Relaxed structures: Pnma PbCl2(101) on R-3m RbYS2(10-14)

2 cells of PbCl2(101) on 3 of RbYS2(10-14), with [010] along [20-2-1]; the film is strained by +2.9% and −1.2% in the plane and −0.8% along its normal. The learned potential PET-MAD placed the film on the substrate, for up to three pairs of terminations. DFT then relaxed up to 6 Å on each side of the interface, with the rest of the substrate held and the rest of the film rigid, and the same atoms of each slab alone.

The interface (64 Cl, 32 Pb, 21 Rb, 42 S and 21 Y atoms), relaxed in r2SCAN+rVV10:
180
Lattice="0 8.9362 0 -12.1425 0 0 0 0 57.6" pbc="T T F"
S -10.117 0.532 7.311
S -6.069 0.532 7.311
S -2.022 0.532 7.311
Rb -12.137 6.787 7.269
Rb -8.089 6.787 7.269
Rb -4.042 6.787 7.269
Y -8.095 2.256 7.745
Y -4.048 2.256 7.745
Y 0 2.256 7.745
S -10.117 4.167 7.735
S -6.07 4.167 7.735
S -2.022 4.167 7.735
S -8.094 2.355 10.384
S -4.047 2.355 10.384
S 0 2.355 10.384
Y -10.12 4.265 10.493
Y -6.072 4.265 10.493
Y -2.024 4.265 10.493
Rb -10.117 8.656 10.486
Rb -6.069 8.656 10.486
Rb -2.022 8.656 10.486
S -8.095 6.103 10.707
S -4.048 6.103 10.707
S 0 6.103 10.707
S -10.119 4.202 13.274
S -6.071 4.202 13.274
S -2.024 4.202 13.274
Rb -8.095 1.603 13.498
Rb -4.047 1.603 13.498
Rb 0 1.603 13.498
Y -8.095 6.071 13.498
Y -4.047 6.071 13.498
Y 0 6.071 13.498
S -10.119 7.941 13.722
S -6.071 7.941 13.722
S -2.024 7.941 13.722
S -8.095 6.035 16.262
S -4.047 6.035 16.262
S 0 6.035 16.262
Rb -10.119 3.437 16.485
Rb -6.071 3.437 16.485
Rb -2.024 3.437 16.485
Y -10.119 7.905 16.485
Y -6.071 7.905 16.485
Y -2.024 7.905 16.485
S -8.095 0.838 16.709
S -4.047 0.838 16.709
S 0 0.838 16.709
S -10.119 7.868 19.249
S -6.071 7.868 19.249
S -2.024 7.868 19.249
Y -8.095 0.802 19.473
Y -4.047 0.802 19.473
Y 0 0.802 19.473
Rb -8.095 5.27 19.473
Rb -4.047 5.27 19.473
Rb 0 5.27 19.473
S -10.119 2.671 19.697
S -6.071 2.671 19.697
S -2.024 2.671 19.697
S -12.132 0.766 22.241
S -8.089 0.771 22.234
S -4.056 0.762 22.269
Y -10.117 2.636 22.437
Rb -10.12 7.097 22.401
Y -6.066 2.607 22.469
Y -2.023 2.619 22.461
Rb -6.058 7.135 22.495
S -0.019 4.509 22.615
Rb -2.022 7.147 22.566
S -8.052 4.5 22.651
S -4.067 4.512 22.735
S -10.085 2.642 25.167
S -2.013 2.627 25.158
S -6.098 2.602 25.347
Y -12.085 4.48 25.327
Rb -8.195 0 25.422
Y -4.001 4.408 25.439
Y -8.19 4.54 25.355
Rb -11.952 0.078 25.544
S -10.138 6.3 25.512
S -6.035 6.353 25.722
Rb -3.902 0.102 25.845
S -2.02 6.285 25.886
Cl -0.219 4.021 27.984
Cl -1.46 0.08 28.061
Cl -8.175 4.349 28.174
Cl -4.107 4.087 28.276
Pb -6.389 2.087 28.427
Pb -6.215 6.462 28.445
Cl -8.03 8.657 28.53
Pb -1.649 6.289 28.638
Cl -4.608 8.87 29.312
Cl -10.661 1.888 29.517
Cl -11.011 6.724 29.457
Pb -1.328 2.066 29.926
Cl -6.986 2.326 31.113
Pb -10.1 4.37 31.147
Pb -10.007 8.715 31.215
Cl -7.033 6.504 31.331
Cl -0.679 4.335 31.656
Cl -3.522 6.498 31.742
Cl -0.697 8.933 31.749
Cl -3.565 2.175 31.897
Pb -5.207 8.699 32.206
Pb -5.322 4.403 32.626
Cl -10.479 2.169 32.973
Cl -10.553 6.504 33.013
Cl -8.039 4.355 33.615
Cl -8.039 8.823 33.615
Pb -1.237 2.103 34.192
Pb -1.237 6.571 34.192
Cl -3.068 4.341 34.529
Cl -3.068 8.809 34.529
Cl -5.763 2.112 35.053
Cl -5.763 6.58 35.053
Pb -8.644 2.121 35.319
Cl -11.665 4.338 35.303
Pb -8.644 6.589 35.319
Cl -11.665 8.806 35.303
Pb -4.937 4.343 36.947
Pb -4.937 8.811 36.947
Cl -1.931 2.124 36.951
Cl -1.931 6.593 36.951
Cl -7.815 4.351 37.208
Cl -7.815 8.819 37.208
Cl -10.534 2.118 37.726
Cl -10.534 6.586 37.726
Pb -0.214 4.361 38.058
Pb -0.214 8.829 38.058
Cl -5.543 2.109 38.65
Cl -5.543 6.577 38.65
Cl -3.046 4.355 39.376
Cl -3.046 8.823 39.376
Pb -8.386 2.103 39.953
Pb -8.386 6.571 39.953
Cl -10.217 4.341 40.29
Cl -10.217 8.809 40.29
Cl -0.77 2.112 40.814
Cl -0.77 6.58 40.814
Pb -3.651 2.121 41.08
Cl -6.672 4.338 41.064
Pb -3.651 6.589 41.08
Cl -6.672 8.806 41.064
Cl -9.08 2.124 42.712
Pb -12.086 4.343 42.708
Cl -9.08 6.593 42.712
Pb -12.086 8.811 42.708
Cl -2.822 4.351 42.968
Cl -2.822 8.819 42.968
Cl -5.541 2.118 43.487
Cl -5.541 6.586 43.487
Pb -7.363 4.361 43.819
Pb -7.363 8.829 43.819
Cl -0.55 2.109 44.41
Cl -0.55 6.577 44.41
Cl -10.184 4.348 45.091
Cl -10.184 8.817 45.091
Pb -3.401 2.115 45.653
Pb -3.401 6.583 45.653
Cl -5.101 4.349 46.049
Cl -5.101 8.818 46.049
Cl -7.861 2.117 46.487
Cl -7.861 6.585 46.487
Pb -10.646 2.114 46.9
Cl -1.49 4.348 46.854
Pb -10.646 6.582 46.9
Cl -1.49 8.816 46.854
Cl -3.93 2.117 48.5
Cl -3.93 6.585 48.5
Pb -7.099 4.337 48.583
Pb -7.099 8.806 48.583
Cl -9.841 4.348 48.657
Cl -9.841 8.816 48.657
Pb -2.146 4.339 49.405
Pb -2.146 8.807 49.405
Cl -0.42 2.112 49.592
Cl -0.42 6.581 49.592
Cl -7.186 2.109 50.248
Cl -7.186 6.577 50.248

The strained slab of Pnma PbCl2(101) alone (64 Cl and 32 Pb atoms), relaxed in r2SCAN+rVV10:
96
Lattice="0 8.9362 0 -12.1425 0 0 0 0 35.84" pbc="T T F"
Cl -1.383 4.34 6.686
Cl -1.383 8.808 6.686
Cl -8.172 4.34 7.327
Cl -8.172 8.808 7.327
Pb -6.444 2.12 7.52
Pb -6.444 6.588 7.52
Cl -10.877 2.106 8.28
Cl -10.877 6.574 8.28
Pb -1.474 2.106 8.351
Cl -4.657 4.336 8.422
Pb -1.474 6.574 8.351
Cl -4.657 8.804 8.422
Pb -10.068 4.338 10.033
Pb -10.068 8.806 10.033
Cl -7.095 2.106 10.072
Cl -7.095 6.574 10.072
Cl -0.705 4.337 10.447
Cl -0.705 8.805 10.447
Cl -3.474 2.102 10.871
Cl -3.474 6.57 10.871
Pb -5.18 4.34 11.27
Pb -5.18 8.808 11.27
Cl -10.528 2.105 11.843
Cl -10.528 6.573 11.843
Cl -8.021 4.345 12.521
Cl -8.021 8.813 12.521
Pb -1.219 2.093 13.098
Pb -1.219 6.561 13.098
Cl -3.05 4.33 13.435
Cl -3.05 8.799 13.435
Cl -5.745 2.102 13.959
Cl -5.745 6.57 13.959
Pb -8.626 2.111 14.225
Cl -11.648 4.328 14.209
Pb -8.626 6.579 14.225
Cl -11.648 8.796 14.209
Cl -1.913 2.114 15.857
Pb -4.919 4.332 15.853
Cl -1.913 6.582 15.857
Pb -4.919 8.8 15.853
Cl -7.797 4.34 16.113
Cl -7.797 8.808 16.113
Cl -10.516 2.107 16.632
Cl -10.516 6.575 16.632
Pb -0.196 4.351 16.964
Pb -0.196 8.819 16.964
Cl -5.525 2.098 17.555
Cl -5.525 6.567 17.555
Cl -3.028 4.345 18.282
Cl -3.028 8.813 18.282
Pb -8.369 2.093 18.859
Pb -8.369 6.561 18.859
Cl -10.2 4.33 19.196
Cl -10.2 8.799 19.196
Cl -0.752 2.102 19.72
Cl -0.752 6.57 19.72
Pb -3.633 2.111 19.985
Cl -6.654 4.328 19.97
Pb -3.633 6.579 19.985
Cl -6.654 8.796 19.97
Cl -9.062 2.114 21.618
Pb -12.069 4.332 21.613
Cl -9.062 6.582 21.618
Pb -12.069 8.8 21.613
Cl -2.804 4.34 21.874
Cl -2.804 8.808 21.874
Cl -5.523 2.107 22.393
Cl -5.523 6.575 22.393
Pb -7.345 4.351 22.725
Pb -7.345 8.819 22.725
Cl -0.532 2.098 23.316
Cl -0.532 6.567 23.316
Cl -10.166 4.338 23.997
Cl -10.166 8.806 23.997
Pb -3.384 2.105 24.559
Pb -3.384 6.573 24.559
Cl -5.083 4.339 24.955
Cl -5.083 8.807 24.955
Cl -7.844 2.107 25.393
Cl -7.844 6.575 25.393
Pb -10.628 2.103 25.806
Cl -1.472 4.338 25.76
Pb -10.628 6.572 25.806
Cl -1.472 8.806 25.76
Cl -3.913 2.107 27.406
Cl -3.913 6.575 27.406
Pb -7.081 4.327 27.488
Pb -7.081 8.795 27.488
Cl -9.823 4.338 27.563
Cl -9.823 8.806 27.563
Pb -2.128 4.328 28.311
Pb -2.128 8.796 28.311
Cl -0.402 2.102 28.498
Cl -0.402 6.57 28.498
Cl -7.169 2.099 29.154
Cl -7.169 6.567 29.154
